Relaxed structures: Pm-3m NbIr3(100) on P4/nmm SrHBr(001)

5 cells of NbIr3(100) on 4 of SrHBr(001), with [02-1] along [100]; the film is strained by −3.1% and −3.1% in the plane and +2.3% along its normal. The learned potential PET-MAD placed the film on the substrate, for up to three pairs of terminations. DFT then relaxed up to 6 Å on each side of the interface, with the rest of the substrate held and the rest of the film rigid, and the same atoms of each slab alone.

The interface (24 Br, 24 H, 45 Ir, 15 Nb and 24 Sr atoms), relaxed in r2SCAN+rVV10:
132
Lattice="8.4264 0 0 0 8.4264 0 0 0 44.8" pbc="T T F"
Br 2.106 0.003 6.63
Br 6.319 0.003 6.63
Br 2.106 4.216 6.63
Br 6.319 4.216 6.63
Sr 0.001 2.108 7.907
Sr 4.214 2.108 7.907
Sr 0.001 6.322 7.907
Sr 4.214 6.322 7.907
H 0.002 0.003 9.244
H 4.215 0.003 9.244
H 2.102 2.108 9.243
H 6.315 2.108 9.243
H 0.002 4.216 9.244
H 4.215 4.216 9.244
H 2.102 6.321 9.243
H 6.315 6.321 9.243
Sr 2.1 0.002 10.594
Sr 6.313 0.002 10.594
Sr 2.1 4.216 10.594
Sr 6.313 4.216 10.594
Br 0 2.107 11.77
Br 4.213 2.107 11.77
Br 0 6.32 11.77
Br 4.213 6.32 11.77
Br 2.107 0 13.966
Br 6.32 0 13.966
Br 2.107 4.213 13.966
Br 6.32 4.213 13.966
Sr 0 2.107 15.129
Sr 4.213 2.107 15.129
Sr 0 6.32 15.129
Sr 4.213 6.32 15.129
H 0 0 16.49
H 4.213 0 16.49
H 2.107 2.107 16.49
H 6.32 2.107 16.49
H 0 4.213 16.49
H 4.213 4.213 16.49
H 2.107 6.32 16.49
H 6.32 6.32 16.49
Sr 2.107 0 17.851
Sr 6.32 0 17.851
Sr 2.107 4.213 17.851
Sr 6.32 4.213 17.851
Br 0 2.107 19.014
Br 4.213 2.107 19.014
Br 0 6.32 19.014
Br 4.213 6.32 19.014
Br 2.107 0 21.209
Br 6.32 0 21.209
Br 2.107 4.213 21.209
Br 6.32 4.213 21.209
Sr 4.216 2.097 22.353
Sr 8.418 2.104 22.353
Sr 4.223 6.322 22.353
Sr 8.425 6.329 22.353
H 8.414 0.015 23.715
H 2.106 2.102 23.683
H 6.306 2.094 23.714
H 4.218 4.211 23.682
H 8.422 4.214 23.683
H 2.109 6.324 23.682
H 6.336 6.332 23.715
H 4.226 8.41 23.714
Sr 2.108 -0.001 25.047
Sr 2.107 4.213 25.003
Sr 6.321 4.213 25.047
Sr 6.32 -0.001 25.112
Br 0.007 2.149 26.036
Br 4.172 2.112 26.035
Br 0.046 6.313 26.035
Br 4.207 6.274 26.035
Ir 2.102 0.004 28.543
Ir 7.996 0.83 28.524
Ir 5.487 1.685 28.524
Ir 2.932 2.499 28.503
Ir 0.383 3.386 28.502
Ir 6.314 4.217 28.543
Ir 3.82 5.048 28.502
Ir 1.27 5.936 28.501
Ir 7.141 6.748 28.524
Ir 4.633 7.603 28.524
Nb 2.101 4.217 30.302
Nb 3.797 0.841 30.362
Nb 7.152 2.522 30.362
Nb 5.477 5.913 30.363
Nb 0.406 7.592 30.362
Ir 6.315 0.004 30.469
Ir 1.271 1.701 30.464
Ir 4.617 3.387 30.464
Ir 8.012 5.047 30.464
Ir 2.932 6.732 30.464
Ir 2.101 0.004 32.422
Ir 8.002 0.841 32.425
Ir 5.477 1.691 32.425
Ir 2.945 2.535 32.44
Ir 0.42 3.373 32.439
Ir 6.315 4.217 32.422
Ir 3.783 5.061 32.439
Ir 1.257 5.899 32.44
Ir 7.152 6.743 32.425
Ir 4.628 7.592 32.425
Ir 6.314 0.003 34.424
Nb 3.787 0.847 34.387
Ir 1.258 1.688 34.424
Nb 7.157 2.533 34.387
Ir 4.629 3.374 34.424
Nb 2.102 4.218 34.387
Ir 8 5.059 34.424
Nb 5.472 5.903 34.387
Ir 2.944 6.744 34.424
Nb 0.416 7.588 34.387
Ir 2.102 0.003 36.409
Ir 8.001 0.844 36.41
Ir 5.473 1.688 36.409
Ir 2.946 2.53 36.41
Ir 0.417 3.373 36.409
Ir 6.316 4.215 36.41
Ir 3.787 5.059 36.409
Ir 1.26 5.9 36.41
Ir 7.158 6.744 36.409
Ir 4.631 7.585 36.41
Ir 6.316 0.003 38.337
Ir 1.26 1.688 38.337
Ir 4.63 3.373 38.337
Ir 8.001 5.058 38.337
Ir 2.945 6.744 38.337
Nb 3.792 0.847 38.407
Nb 7.162 2.532 38.407
Nb 2.106 4.218 38.407
Nb 5.477 5.903 38.407
Nb 0.421 7.588 38.407

The strained slab of Pm-3m NbIr3(100) alone (45 Ir and 15 Nb atoms), relaxed in r2SCAN+rVV10:
60
Lattice="8.4264 0 0 0 8.4264 0 0 0 23.04" pbc="T T F"
Ir 2.1 0.003 6.57
Ir 7.999 0.846 6.57
Ir 5.471 1.689 6.57
Ir 2.943 2.531 6.57
Ir 0.415 3.374 6.57
Ir 6.314 4.216 6.57
Ir 3.786 5.059 6.57
Ir 1.258 5.902 6.57
Ir 7.156 6.744 6.57
Ir 4.628 7.587 6.57
Nb 3.786 0.846 8.385
Nb 7.156 2.531 8.385
Nb 2.1 4.217 8.385
Nb 5.471 5.902 8.385
Nb 0.415 7.587 8.385
Ir 6.314 0.003 8.509
Ir 1.258 1.689 8.509
Ir 4.629 3.374 8.509
Ir 7.999 5.059 8.509
Ir 2.943 6.745 8.509
Ir 2.1 0.003 10.472
Ir 7.999 0.846 10.472
Ir 5.471 1.689 10.472
Ir 2.943 2.531 10.472
Ir 0.415 3.374 10.472
Ir 6.314 4.216 10.472
Ir 3.786 5.059 10.472
Ir 1.258 5.902 10.472
Ir 7.156 6.744 10.472
Ir 4.628 7.587 10.472
Nb 3.786 0.847 12.432
Nb 7.156 2.532 12.432
Nb 2.1 4.218 12.432
Nb 5.471 5.903 12.432
Nb 0.415 7.588 12.432
Ir 6.313 0.003 12.468
Ir 1.257 1.688 12.468
Ir 4.628 3.373 12.468
Ir 7.999 5.059 12.468
Ir 2.943 6.744 12.468
Ir 2.101 0.003 14.453
Ir 8 0.844 14.455
Ir 5.472 1.688 14.453
Ir 2.945 2.529 14.455
Ir 0.416 3.373 14.453
Ir 6.315 4.214 14.455
Ir 3.786 5.058 14.453
Ir 1.259 5.9 14.455
Ir 7.157 6.744 14.453
Ir 4.63 7.585 14.455
Ir 6.315 0.002 16.381
Ir 1.259 1.687 16.381
Ir 4.629 3.373 16.381
Ir 8 5.058 16.381
Ir 2.944 6.743 16.381
Nb 3.791 0.847 16.451
Nb 7.161 2.532 16.451
Nb 2.105 4.217 16.451
Nb 5.476 5.902 16.451
Nb 0.42 7.588 16.451

The interface (24 Br, 24 H, 45 Ir, 15 Nb and 24 Sr atoms), relaxed in r2SCAN+rVV10:
132
Lattice="8.4264 0 0 0 8.4264 0 0 0 46.08" pbc="T T F"
Br 2.106 0.003 7.112
Br 6.319 0.003 7.112
Br 2.106 4.216 7.112
Br 6.319 4.216 7.112
Sr 0.001 2.108 8.388
Sr 4.214 2.108 8.388
Sr 0.001 6.322 8.388
Sr 4.214 6.322 8.388
H 0.002 0.003 9.726
H 4.215 0.003 9.726
H 2.102 2.108 9.725
H 6.315 2.108 9.725
H 0.002 4.216 9.726
H 4.215 4.216 9.726
H 2.102 6.321 9.725
H 6.315 6.321 9.725
Sr 2.1 0.002 11.075
Sr 6.313 0.002 11.075
Sr 2.1 4.216 11.075
Sr 6.313 4.216 11.075
Br 0 2.107 12.252
Br 4.213 2.107 12.252
Br 0 6.32 12.252
Br 4.213 6.32 12.252
Br 2.107 0 14.448
Br 6.32 0 14.448
Br 2.107 4.213 14.448
Br 6.32 4.213 14.448
Sr 0 2.107 15.61
Sr 4.213 2.107 15.61
Sr 0 6.32 15.61
Sr 4.213 6.32 15.61
H 0 0 16.971
H 4.213 0 16.971
H 2.107 2.107 16.971
H 6.32 2.107 16.971
H 0 4.213 16.971
H 4.213 4.213 16.971
H 2.107 6.32 16.971
H 6.32 6.32 16.971
Sr 2.107 0 18.333
Sr 6.32 0 18.333
Sr 2.107 4.213 18.333
Sr 6.32 4.213 18.333
Br 0 2.107 19.495
Br 4.213 2.107 19.495
Br 0 6.32 19.495
Br 4.213 6.32 19.495
Br 2.107 0 21.691
Br 6.32 0 21.691
Br 2.107 4.213 21.691
Br 6.32 4.213 21.691
Sr 0.006 2.122 22.816
Sr 8.42 6.303 22.817
Sr 4.232 2.132 22.851
Sr 4.196 6.29 22.851
H 4.212 4.21 24.147
H 4.213 8.422 24.118
H 0.001 0 24.178
H 2.073 2.105 24.215
H 6.405 2.136 24.164
H 2.021 6.288 24.166
H 6.354 6.319 24.216
H 0 4.211 24.297
Sr 6.3 0.031 25.455
Sr 2.128 8.394 25.452
Sr 2.107 4.152 25.647
Sr 6.32 4.27 25.654
Br 4.341 2.127 26.371
Br 4.086 6.286 26.374
Br 0.014 1.948 26.763
Br 8.407 6.488 26.762
Nb 4.939 2.502 29.04
Nb 3.508 5.854 29.041
Nb 1.739 0.905 29.215
Ir 7.51 1.626 29.187
Nb 0.008 4.173 29.211
Ir 5.922 4.944 29.248
Ir 0.936 6.721 29.186
Nb 6.709 7.446 29.208
Ir 2.525 3.41 29.252
Ir 4.225 8.392 29.259
Ir 0.835 2.502 31.148
Ir 7.611 5.85 31.147
Ir 0.01 8.388 31.115
Ir 5.92 0.801 31.153
Ir 3.379 1.659 31.16
Ir 6.745 3.317 31.189
Ir 4.223 4.176 31.204
Ir 1.701 5.035 31.19
Ir 5.069 6.694 31.16
Ir 2.528 7.55 31.151
Nb 1.697 0.796 33.169
Ir 7.598 1.644 33.158
Nb 5.07 2.487 33.18
Ir 2.537 3.332 33.163
Nb 0.01 4.176 33.166
Ir 5.909 5.02 33.162
Nb 3.377 5.865 33.179
Ir 0.849 6.708 33.158
Nb 6.749 7.555 33.169
Ir 4.223 8.389 33.158
Ir 5.909 0.805 35.146
Ir 3.38 1.649 35.145
Ir 0.853 2.49 35.146
Ir 6.751 3.334 35.145
Ir 4.223 4.176 35.146
Ir 1.695 5.019 35.145
Ir 7.594 5.861 35.146
Ir 5.066 6.704 35.145
Ir 2.538 7.546 35.146
Ir 0.01 8.39 35.145
Ir 7.594 1.648 37.146
Ir 2.538 3.333 37.146
Ir 5.908 5.018 37.146
Ir 0.853 6.703 37.146
Ir 4.223 8.389 37.146
Nb 1.695 0.805 37.189
Nb 5.066 2.49 37.189
Nb 0.01 4.176 37.189
Nb 3.381 5.861 37.189
Nb 6.751 7.546 37.189
Ir 5.912 0.804 39.043
Ir 3.382 1.647 39.043
Ir 0.856 2.489 39.043
Ir 6.753 3.333 39.043
Ir 4.226 4.175 39.043
Ir 1.697 5.018 39.043
Ir 7.597 5.86 39.043
Ir 5.067 6.703 39.043
Ir 2.541 7.545 39.043
Ir 0.012 8.389 39.043

The strained slab of Pm-3m NbIr3(100) alone (45 Ir and 15 Nb atoms), relaxed in r2SCAN+rVV10:
60
Lattice="8.4264 0 0 0 8.4264 0 0 0 23.04" pbc="T T F"
Nb 1.696 0.805 6.532
Nb 5.066 2.49 6.532
Nb 0.01 4.176 6.532
Nb 3.381 5.861 6.532
Nb 6.751 7.546 6.532
Ir 7.594 1.647 6.653
Ir 2.538 3.333 6.653
Ir 5.908 5.018 6.653
Ir 0.852 6.703 6.653
Ir 4.223 8.388 6.653
Ir 5.909 0.805 8.575
Ir 3.381 1.647 8.575
Ir 0.853 2.49 8.575
Ir 6.751 3.333 8.575
Ir 4.223 4.175 8.575
Ir 1.695 5.018 8.575
Ir 7.594 5.861 8.575
Ir 5.066 6.703 8.575
Ir 2.538 7.546 8.575
Ir 0.01 8.389 8.575
Nb 1.695 0.805 10.571
Ir 7.594 1.647 10.564
Nb 5.066 2.49 10.571
Ir 2.538 3.333 10.564
Nb 0.01 4.175 10.571
Ir 5.909 5.018 10.564
Nb 3.381 5.861 10.571
Ir 0.853 6.703 10.564
Nb 6.751 7.546 10.571
Ir 4.223 8.389 10.564
Ir 5.909 0.804 12.55
Ir 3.38 1.648 12.55
Ir 0.853 2.49 12.55
Ir 6.751 3.333 12.55
Ir 4.223 4.175 12.55
Ir 1.695 5.018 12.55
Ir 7.594 5.86 12.55
Ir 5.066 6.704 12.55
Ir 2.538 7.546 12.55
Ir 0.01 8.389 12.55
Nb 1.695 0.804 14.593
Ir 7.594 1.647 14.551
Nb 5.066 2.49 14.593
Ir 2.538 3.332 14.551
Nb 0.01 4.175 14.593
Ir 5.908 5.018 14.551
Nb 3.381 5.86 14.593
Ir 0.853 6.703 14.551
Nb 6.751 7.545 14.593
Ir 4.223 8.388 14.551
Ir 5.912 0.803 16.447
Ir 3.382 1.647 16.447
Ir 0.856 2.489 16.447
Ir 6.753 3.332 16.447
Ir 4.226 4.174 16.447
Ir 1.697 5.017 16.447
Ir 7.597 5.859 16.447
Ir 5.067 6.703 16.447
Ir 2.541 7.544 16.447
Ir 0.012 8.388 16.447
